Relaxed structures: R-3m B6As(01-12) on P63mc GaN(10-10)

1 cell of B6As(01-12) on 2 of GaN(10-10), with [01-1-1] along [0001]; the film is strained by +3.8% and −2.4% in the plane and −0.3% along its normal. The learned potential PET-MAD placed the film on the substrate, for up to three pairs of terminations. DFT then relaxed up to 6 Å on each side of the interface, with the rest of the substrate held and the rest of the film rigid, and the same atoms of each slab alone.

The interface (10 As, 60 B, 28 Ga and 28 N atoms), relaxed in r2SCAN+rVV10:
126
Lattice="0 5.1828 0 -6.3647 0 0 0 0 50.4" pbc="T T F"
N -3.182 3.224 6.531
N 0.001 3.224 6.531
Ga -3.184 5.015 6.795
Ga -0.001 5.015 6.795
Ga -4.772 2.605 7.335
Ga -1.59 2.605 7.335
N -4.774 0.658 7.409
N -1.592 0.658 7.409
N -4.773 3.223 9.256
N -1.59 3.223 9.256
Ga -4.774 5.163 9.31
Ga -1.592 5.163 9.31
N -3.184 0.646 10.174
N -0.002 0.646 10.174
Ga -6.364 2.606 10.164
Ga -3.181 2.606 10.164
Ga -3.182 0 12.012
Ga 0 0 12.012
N -3.182 3.23 12.012
N 0 3.23 12.012
N -4.774 0.639 12.931
N -1.591 0.639 12.931
Ga -4.774 2.591 12.931
Ga -1.591 2.591 12.931
Ga -4.774 0 14.768
Ga -1.591 0 14.768
N -4.774 3.23 14.768
N -1.591 3.23 14.768
N -3.182 0.639 15.687
N 0 0.639 15.687
Ga -3.182 2.591 15.687
Ga 0 2.591 15.687
Ga -3.182 0 17.524
Ga 0 0 17.524
N -3.182 3.23 17.524
N 0 3.23 17.524
N -4.774 0.639 18.443
N -1.591 0.639 18.443
Ga -4.774 2.591 18.443
Ga -1.591 2.591 18.443
N -1.535 3.238 20.242
Ga -4.815 0.005 20.297
N -4.761 3.237 20.263
Ga -1.588 5.182 20.291
Ga -3.138 2.591 21.103
N -3.205 0.646 21.176
Ga -6.332 2.608 21.209
N -0.041 0.646 21.313
N -3.015 3.238 22.869
N -6.268 3.252 23.03
Ga -3.266 5.179 22.992
Ga -0.087 0.002 23.21
Ga -1.505 2.534 23.908
Ga -4.569 2.712 23.963
N -4.863 0.739 24.067
N -1.857 0.608 24.202
B -2.657 0.219 25.528
B -4.454 0.299 25.486
B -3.726 3.872 25.519
As -0.544 3.09 26.107
B -5.109 4.054 26.511
B -2.282 3.996 26.556
B -3.651 1.372 26.782
B -3.699 3.067 27.067
B -5.085 0.431 27.216
B -2.254 0.382 27.263
As -0.494 1.311 27.663
B -4.691 4.161 28.239
B -3.688 0.443 28.293
B -2.721 4.14 28.257
B -0.508 2.279 29.419
B -5.912 3.774 29.485
B -1.491 3.766 29.49
As -3.686 1.399 30.051
B -5.467 2.305 30.457
B -1.908 2.326 30.459
B -0.519 4.83 30.708
B -0.509 1.344 30.957
B -5.485 3.849 31.207
B -1.925 3.871 31.209
As -3.706 4.77 31.61
B -5.903 2.408 32.184
B -1.491 2.415 32.185
B -0.521 3.893 32.251
B -3.689 0.551 33.36
B -4.673 2.034 33.429
B -2.718 2.03 33.428
As -0.503 4.856 34.001
B -5.091 0.596 34.405
B -2.284 0.575 34.403
B -3.702 3.1 34.654
B -3.691 4.796 34.903
B -5.107 2.141 35.155
B -2.302 2.119 35.153
As -0.524 3.04 35.556
B -4.673 0.684 36.131
B -2.72 0.677 36.13
B -3.704 2.163 36.197
B -0.506 4.004 37.306
B -5.901 0.3 37.374
B -1.491 0.304 37.375
As -3.685 3.126 37.947
B -5.467 4.027 38.349
B -1.908 4.048 38.351
B -0.519 1.369 38.6
B -0.509 3.066 38.848
B -5.485 0.389 39.099
B -1.925 0.411 39.101
As -3.705 1.313 39.487
B -0.518 0.419 40.137
B -5.899 4.13 40.067
B -1.497 4.135 40.066
B -3.698 2.288 41.228
B -4.688 3.764 41.324
B -2.708 3.765 41.322
As -0.513 1.312 41.918
B -5.161 2.301 42.238
B -2.231 2.3 42.236
B -3.697 4.836 42.531
B -3.696 1.318 42.715
B -5.197 3.876 43.058
B -2.197 3.876 43.056
As -0.514 4.895 43.73
B -4.501 2.434 43.802
B -2.888 2.433 43.803
B -3.695 3.824 43.904

The strained slab of R-3m B6As(01-12) alone (10 As and 60 B atoms), relaxed in r2SCAN+rVV10:
70
Lattice="0 5.1828 0 -6.3647 0 0 0 0 32" pbc="T T F"
B -3.683 4.101 6.825
B -4.475 0.291 6.963
B -2.89 0.291 6.961
As -0.499 3.003 7.048
B -5.168 4.03 7.697
B -2.196 4.03 7.696
B -3.682 1.407 8.074
B -3.682 3.077 8.227
B -5.144 0.423 8.533
B -2.22 0.422 8.531
As -0.5 1.413 8.851
B -4.665 4.143 9.444
B -2.697 4.143 9.443
B -3.681 0.428 9.55
B -0.497 2.285 10.638
B -5.891 3.76 10.705
B -1.47 3.765 10.705
As -3.674 1.394 11.288
B -5.453 2.304 11.678
B -1.895 2.325 11.68
B -0.506 4.829 11.929
B -0.495 1.343 12.177
B -5.471 3.848 12.428
B -1.912 3.87 12.43
As -3.693 4.769 12.831
B -5.889 2.407 13.404
B -1.478 2.414 13.406
B -0.508 3.892 13.472
B -3.675 0.55 14.581
B -4.66 2.034 14.65
B -2.705 2.029 14.649
As -0.49 4.855 15.222
B -5.077 0.595 15.626
B -2.271 0.574 15.623
B -3.688 3.099 15.875
B -3.678 4.795 16.123
B -5.094 2.14 16.376
B -2.289 2.118 16.374
As -0.511 3.039 16.777
B -4.66 0.683 17.352
B -2.707 0.676 17.35
B -3.691 2.162 17.418
B -0.493 4.003 18.526
B -5.887 0.299 18.595
B -1.478 0.303 18.596
As -3.672 3.124 19.168
B -5.453 4.026 19.569
B -1.895 4.047 19.572
B -0.506 1.368 19.821
B -0.495 3.065 20.069
B -5.471 0.388 20.32
B -1.912 0.41 20.321
As -3.692 1.312 20.708
B -5.885 4.129 21.287
B -1.484 4.134 21.287
B -0.504 0.418 21.358
B -3.685 2.287 22.449
B -4.675 3.763 22.545
B -2.695 3.764 22.543
As -0.499 1.311 23.139
B -5.147 2.3 23.459
B -2.218 2.3 23.457
B -3.684 4.835 23.752
B -3.683 1.317 23.936
B -5.184 3.875 24.278
B -2.183 3.875 24.277
B -4.487 2.433 25.023
B -2.874 2.432 25.023
As -0.501 4.894 24.951
B -3.682 3.823 25.125
